Relaxed structures from a DFT study of interstitial O in amorphous InGaZnO4 of low density (4.75 g/cm³)

They can include metastable forms and reference structures, such as a clean host or a free molecule. Learned potentials proposed many of the starting structures, and made any amorphous part.

A periodic cell (Ga24In24O97Zn24, charge -1, net moment 1 μB), relaxed in HSE06:
169
Lattice="13.7055 0 0 0 13.7055 0 0 0 13.7055" pbc="T T T"
O 2.15 12.696 0
O 7.507 8.233 0.136
Zn 12.07 11.454 0.09
In 6.8 1.334 0.185
Ga 7.659 6.418 0.347
Zn 1.071 10.883 0.262
O 13.051 0.957 0.417
Ga 3.148 8.343 0.393
O 4.88 7.954 0.664
In 3.977 11.572 0.796
O 10.304 11.611 0.765
Ga 10.39 7.523 0.859
O 8.59 0.577 0.975
O 6.354 5.3 1.01
O 11.814 6.335 0.964
O 5.815 10.643 1.025
Zn 3.821 1.76 1.073
In 10.38 4.454 1.121
In 0.079 6.945 1.136
O 5.523 2.7 1.179
O 2.523 9.976 1.16
O 9.196 6.162 1.268
O 2.156 7.118 1.299
In 1.009 0.104 1.404
O 5.354 0.378 1.431
O 13.511 11.985 1.444
Ga 6.392 8.951 1.515
Zn 12.208 1.894 1.813
Zn 5.014 6.45 1.923
O 8.842 3.224 1.995
O 2.217 1.663 2.086
O 11.905 3.705 2.204
Zn 6.948 3.839 2.163
O 10.636 8.719 2.16
O 13.536 8.689 2.315
In 9.756 10.577 2.392
Ga 9.129 1.487 2.549
O 7.847 9.8 2.487
O 3.845 12.296 2.715
O 0.57 5.732 2.831
O 10.839 0.958 2.912
Zn 1.645 9.209 2.901
O 3.824 5.404 2.992
O 6.006 7.805 3.009
Ga 2.291 6.349 3.059
Zn 5.428 13.368 3.286
Ga 12.058 8.755 3.395
In 13.349 11.786 3.529
O 1.197 13.356 3.516
O 13.281 1.903 3.638
In 13.31 4.141 3.675
O 11.646 10.584 3.703
Ga 2.562 12.124 3.947
O 6.435 3.952 3.96
O 2.511 7.906 3.991
O 1.373 10.746 4.049
In 1.658 1.672 4.082
Ga 7.407 10.508 4.094
O 8.248 1.187 4.172
O 9.071 11.513 4.173
O 6.483 12.07 4.362
Ga 11.89 0.977 4.466
Zn 4.879 4.881 4.496
O 1.396 3.661 4.679
O 5.47 0.986 4.753
Ga 5.867 7.96 4.819
O 12.279 12.953 4.872
O 11.831 8.009 4.982
Zn 10.786 11.717 5.127
O 12.123 4.88 5.199
In 8.025 13.145 5.248
In 7.047 2.61 5.293
O 7.165 9.234 5.358
O 3.216 12.722 5.533
O 5.708 6.34 5.694
O 4.6 8.954 5.717
Ga 4.23 0.635 6
O 2.689 1.724 5.968
O 11.363 1.79 6.007
In 12.85 6.689 6.034
In 10.658 3.776 6.055
In 2.683 8.314 6.069
O 3.89 4.43 6.155
O 1.153 6.896 6.243
Ga 2.291 3.581 6.286
O 8.698 3.399 6.423
O 9.802 12.661 6.515
Zn 5.949 9.907 6.798
Ga 2.992 11.638 7.028
O 6.132 2.428 7.141
Ga 4.641 5.85 7.109
O 2.014 10.042 7.108
O 7.267 13.354 7.256
Zn 10.77 0.488 7.367
O 4.707 11.233 7.432
O 4.473 0.161 7.744
O 3.386 7.02 7.708
O 1.375 4.094 7.78
O 10.646 4.757 7.892
Zn 8.701 11.959 7.943
Zn 7.514 1.391 8.135
O 13.031 6.452 8.096
O 7.158 10.763 8.127
Ga 5.849 12.451 8.12
In 1.463 6.165 8.207
O 1.923 12.477 8.308
O 9.432 1.468 8.425
Zn 9.244 3.516 8.434
Ga 5.404 3.149 8.646
O 5.209 4.995 8.678
In 2.736 0.724 8.783
O 0.789 1.353 8.937
Zn 0.247 3.141 9.064
Ga 11.81 5.53 9.073
In 1.497 10.497 9.114
O 11.625 13.488 9.09
O 3.857 2.471 9.4
Zn 13.61 13.467 9.57
O 6.755 2.398 9.751
O 9.194 11.675 9.773
Zn 7.795 10.222 9.909
O 12.614 4.13 9.992
O 3.357 10.589 9.993
O 13.365 11.43 9.962
O 5.973 12.679 9.951
Zn 10.252 0.959 10.111
O 2.14 6.066 10.185
O 0.702 8.885 10.232
In 11.179 11.748 10.196
O 9.378 3.52 10.35
In 4.152 5.689 10.387
O 8.642 8.478 10.396
O 11.236 6.649 10.451
O 11.399 9.705 10.726
O 3.197 0.105 10.781
O 5.143 7.419 10.823
Zn 4.208 12.164 10.769
Ga 10.328 8.213 10.957
Ga 8.016 2.617 11.12
Ga 13.201 9.89 11.127
Zn 11.159 3.471 11.196
In 4.288 9.299 11.243
Ga 7.033 13.442 11.205
O 8.596 0.764 11.288
O 6.415 9.777 11.312
In 4.334 2.089 11.408
Zn 1.397 7.4 11.406
O 11.426 1.613 11.493
O 0.394 0.113 11.584
In 7.07 7.801 11.61
O 4.685 4.155 11.683
O 5.817 0.795 12.129
Ga 2.098 0.217 12.253
O 7.47 5.921 12.286
O 2.752 8.457 12.342
O 11.332 12.715 12.256
Ga 12.53 0.545 12.397
In 11.92 6.152 12.41
O 4.426 11.252 12.486
O 7.652 12.291 12.518
O 0.093 6.847 12.728
O 7.464 3.012 12.791
Zn 6.187 4.492 12.809
O 10.522 7.795 12.761
O 11.041 4.374 12.872
O 13.34 10.337 12.875
Zn 6.394 10.904 12.917
O 2.979 1.681 12.964
In 9.424 13.016 13.226

A periodic cell (Ga24In24O97Zn24, charge -2), relaxed in r2SCAN:
169
Lattice="13.7055 0 0 0 13.7055 0 0 0 13.7055" pbc="T T T"
O 7.542 8.231 0.13
Zn 12.104 11.471 0.086
In 6.673 1.235 0.243
Zn 1.152 10.907 0.238
Ga 7.646 6.401 0.339
O 13.079 0.975 0.383
Ga 3.169 8.433 0.423
O 4.897 7.959 0.629
O 10.339 11.657 0.757
In 4.137 11.83 0.816
Ga 10.385 7.514 0.851
O 8.529 0.535 1.012
O 5.5 2.809 0.957
O 11.827 6.335 0.956
O 5.865 10.647 1.018
Zn 3.888 1.763 1.076
In 10.337 4.426 1.111
O 6.356 5.357 1.099
In 0.084 7.002 1.126
O 2.577 10.053 1.192
O 5.205 0.052 1.304
O 9.194 6.158 1.266
O 2.17 7.166 1.303
In 1.04 0.122 1.405
O 13.537 12.003 1.428
Ga 6.399 8.95 1.497
Zn 12.208 1.891 1.769
Zn 4.983 6.476 1.929
O 8.804 3.231 2.028
O 2.284 1.653 2.108
Zn 6.837 3.758 2.117
O 10.66 8.733 2.129
O 11.902 3.697 2.179
O 13.558 8.755 2.298
In 9.755 10.592 2.361
Ga 9.109 1.485 2.537
O 7.873 9.748 2.5
O 10.836 0.959 2.871
O 0.55 5.788 2.858
Zn 1.684 9.29 2.871
O 3.849 12.122 2.855
O 3.796 5.433 3.009
O 5.964 7.838 3.009
Ga 2.278 6.407 3.071
Zn 5.383 13.294 3.249
Ga 12.075 8.771 3.376
In 13.332 11.793 3.509
O 1.201 13.347 3.53
O 13.296 1.893 3.599
In 13.325 4.133 3.642
O 11.621 10.591 3.7
O 6.366 3.91 3.933
O 2.51 7.971 3.987
Ga 2.525 12.082 4.024
In 1.683 1.653 4.103
Ga 7.404 10.491 4.086
O 1.308 10.722 4.136
O 9.053 11.535 4.149
O 8.265 1.196 4.183
Ga 11.884 0.987 4.429
O 6.449 12.031 4.384
Zn 4.857 4.893 4.496
O 5.472 0.937 4.722
O 1.401 3.652 4.688
Ga 5.851 7.975 4.817
O 12.263 12.967 4.864
O 11.85 7.998 4.954
Zn 10.765 11.737 5.103
O 12.13 4.86 5.179
In 7.99 13.142 5.238
In 7.036 2.603 5.282
O 7.177 9.221 5.367
O 3.165 12.748 5.595
O 5.7 6.346 5.688
O 4.6 8.981 5.727
Ga 4.249 0.629 6.008
O 2.706 1.733 6.017
O 11.357 1.782 5.984
In 10.648 3.769 6.04
In 12.89 6.666 5.992
In 2.676 8.339 6.071
O 3.889 4.444 6.171
O 1.199 6.845 6.22
Ga 2.289 3.593 6.305
O 8.675 3.414 6.436
O 9.8 12.654 6.51
Zn 5.956 9.922 6.791
O 6.106 2.402 7.13
Ga 4.639 5.872 7.122
O 2 10.05 7.137
Ga 2.977 11.653 7.08
Zn 10.784 0.473 7.343
O 7.267 13.357 7.261
O 4.696 11.222 7.456
O 3.395 7.053 7.73
O 4.487 0.157 7.76
O 1.363 4.098 7.798
O 10.652 4.74 7.892
Zn 8.705 11.963 7.939
Zn 7.516 1.392 8.136
O 13.038 6.464 8.077
O 7.167 10.757 8.118
Ga 5.849 12.447 8.124
In 1.476 6.176 8.232
O 1.882 12.502 8.345
O 9.443 1.456 8.399
Zn 9.232 3.502 8.427
Ga 5.412 3.161 8.641
O 5.237 5.011 8.679
In 2.731 0.766 8.759
O 0.764 1.368 8.915
Zn 0.224 3.145 9.073
Ga 11.816 5.539 9.059
O 11.646 13.483 9.057
In 1.492 10.494 9.153
O 3.849 2.51 9.384
Zn 13.646 13.436 9.535
O 6.767 2.395 9.743
O 9.184 11.67 9.769
Zn 7.787 10.218 9.915
O 5.997 12.651 9.949
O 12.621 4.152 10.007
O 3.359 10.626 10.009
O 13.361 11.416 9.979
Zn 10.271 0.961 10.083
O 2.155 6.06 10.215
O 0.689 8.855 10.236
In 11.181 11.752 10.197
O 9.37 3.511 10.336
In 4.186 5.669 10.429
O 11.233 6.648 10.438
O 8.631 8.46 10.382
O 3.209 0.133 10.758
O 5.12 7.444 10.82
O 11.392 9.703 10.753
Zn 4.229 12.199 10.787
Ga 10.315 8.207 10.956
Ga 8.012 2.616 11.149
Zn 11.143 3.476 11.173
Ga 13.199 9.868 11.154
Ga 7.069 13.422 11.191
O 8.638 0.745 11.27
In 4.294 9.336 11.281
O 6.436 9.768 11.313
In 4.343 2.083 11.407
Zn 1.434 7.41 11.421
O 0.413 0.097 11.545
O 11.449 1.62 11.459
In 7.059 7.761 11.62
O 4.72 4.13 11.706
O 5.821 0.755 12.089
Ga 2.108 0.23 12.242
O 11.359 12.72 12.24
O 7.383 5.853 12.308
Ga 12.555 0.544 12.364
In 11.93 6.136 12.406
O 2.72 8.527 12.37
O 4.462 11.287 12.489
O 7.687 12.264 12.498
O 0.1 6.876 12.713
O 7.516 2.934 12.839
O 10.516 7.778 12.752
O 11.029 4.355 12.861
O 13.38 10.347 12.892
Zn 6.427 10.887 12.916
O 2.97 1.691 12.967
Zn 6.108 4.311 13.041
In 9.435 13.067 13.209
O 2.175 12.716 13.693

A periodic cell (Ga24In24O97Zn24, charge -2), relaxed in HSE06:
169
Lattice="13.7055 0 0 0 13.7055 0 0 0 13.7055" pbc="T T T"
O 7.526 8.23 0.129
Zn 12.093 11.473 0.09
In 6.664 1.24 0.235
Zn 1.148 10.933 0.237
Ga 7.649 6.409 0.341
O 13.07 0.985 0.396
Ga 3.17 8.441 0.422
O 4.89 7.973 0.655
O 10.319 11.627 0.765
In 4.145 11.83 0.815
Ga 10.399 7.518 0.863
O 8.52 0.54 1.002
O 5.505 2.801 0.96
O 11.837 6.348 0.962
O 5.863 10.648 1.018
Zn 3.882 1.765 1.064
In 10.338 4.432 1.117
O 6.364 5.361 1.093
In 0.094 6.988 1.132
O 9.205 6.161 1.249
O 2.564 10.055 1.18
O 5.204 0.049 1.289
O 2.167 7.188 1.313
In 1.03 0.131 1.396
O 13.524 12.018 1.428
Ga 6.397 8.955 1.504
Zn 12.208 1.915 1.786
Zn 4.998 6.483 1.935
O 8.811 3.226 2.012
O 2.269 1.658 2.091
Zn 6.838 3.762 2.115
O 11.893 3.722 2.193
O 10.647 8.719 2.16
O 13.543 8.722 2.314
In 9.755 10.576 2.378
Ga 9.102 1.485 2.534
O 7.871 9.76 2.5
O 0.572 5.762 2.828
O 3.835 12.133 2.841
O 10.83 0.98 2.876
Zn 1.667 9.286 2.871
O 3.804 5.455 3.019
O 5.981 7.842 3.022
Ga 2.282 6.413 3.068
Zn 5.383 13.287 3.245
Ga 12.07 8.769 3.396
In 13.322 11.811 3.5
O 1.188 13.369 3.512
O 13.28 1.917 3.607
In 13.308 4.162 3.654
O 11.631 10.594 3.696
O 6.37 3.886 3.934
O 2.482 7.968 4.003
Ga 2.507 12.102 4.002
In 1.663 1.681 4.069
Ga 7.413 10.481 4.094
O 1.292 10.747 4.104
O 8.26 1.185 4.184
O 9.063 11.519 4.158
Ga 11.878 1.001 4.432
O 6.473 12.028 4.371
Zn 4.868 4.881 4.495
O 5.468 0.923 4.723
O 1.375 3.663 4.683
Ga 5.87 7.956 4.83
O 12.254 12.977 4.846
O 11.849 8.018 4.984
Zn 10.772 11.731 5.111
O 12.123 4.889 5.191
In 7.992 13.135 5.234
In 7.054 2.606 5.286
O 7.178 9.217 5.373
O 3.143 12.739 5.582
O 5.722 6.327 5.697
O 4.607 8.935 5.749
O 2.703 1.741 5.947
Ga 4.223 0.618 5.981
O 11.361 1.8 5.985
In 12.867 6.69 6.032
In 10.658 3.785 6.053
In 2.676 8.326 6.078
O 3.881 4.441 6.158
O 1.167 6.88 6.247
Ga 2.286 3.588 6.282
O 8.693 3.429 6.415
O 9.792 12.657 6.507
Zn 5.95 9.899 6.807
O 6.135 2.417 7.128
Ga 4.644 5.854 7.115
O 2.012 10.04 7.139
Ga 2.979 11.643 7.064
Zn 10.773 0.481 7.342
O 7.268 13.345 7.256
O 4.704 11.237 7.424
O 4.471 0.162 7.733
O 3.39 7.025 7.708
O 1.375 4.095 7.782
O 10.652 4.758 7.897
Zn 8.7 11.94 7.932
Zn 7.525 1.383 8.132
O 13.041 6.454 8.098
O 7.16 10.745 8.127
Ga 5.845 12.452 8.115
In 1.481 6.163 8.222
O 1.907 12.48 8.345
O 9.449 1.477 8.394
Zn 9.239 3.521 8.436
Ga 5.421 3.147 8.642
O 5.218 4.993 8.678
In 2.747 0.732 8.785
O 0.795 1.356 8.921
Zn 0.248 3.139 9.064
Ga 11.82 5.532 9.077
In 1.507 10.49 9.149
O 11.634 13.481 9.072
O 3.873 2.473 9.395
Zn 13.628 13.453 9.548
O 6.786 2.407 9.73
O 9.213 11.631 9.749
Zn 7.801 10.192 9.908
O 5.986 12.669 9.938
O 12.622 4.131 9.994
O 3.371 10.6 10.005
O 13.361 11.419 9.969
Zn 10.263 0.97 10.088
O 2.17 6.065 10.197
O 0.704 8.877 10.25
In 11.186 11.749 10.201
O 9.381 3.504 10.349
In 4.19 5.672 10.423
O 8.644 8.44 10.397
O 11.246 6.642 10.46
O 3.198 0.109 10.772
O 5.136 7.434 10.803
O 11.403 9.703 10.75
Zn 4.228 12.18 10.792
Ga 10.331 8.206 10.966
Ga 8.015 2.61 11.143
Ga 13.206 9.886 11.149
O 8.619 0.743 11.249
Zn 11.153 3.478 11.197
Ga 7.052 13.433 11.188
In 4.304 9.318 11.27
O 6.436 9.751 11.313
In 4.335 2.096 11.416
Zn 1.436 7.403 11.423
O 11.445 1.62 11.467
O 0.394 0.109 11.562
In 7.063 7.753 11.614
O 4.711 4.139 11.7
O 5.812 0.773 12.083
Ga 2.095 0.239 12.241
O 7.389 5.864 12.312
O 11.332 12.728 12.258
Ga 12.537 0.55 12.383
In 11.935 6.149 12.427
O 2.759 8.491 12.362
O 4.457 11.271 12.496
O 7.677 12.271 12.487
O 0.11 6.85 12.726
O 7.5 2.926 12.824
O 10.538 7.795 12.765
O 2.957 1.705 12.948
O 11.048 4.37 12.88
O 13.38 10.367 12.883
Zn 6.424 10.879 12.912
Zn 6.115 4.32 13.028
In 9.413 13.033 13.234
O 2.169 12.737 13.697
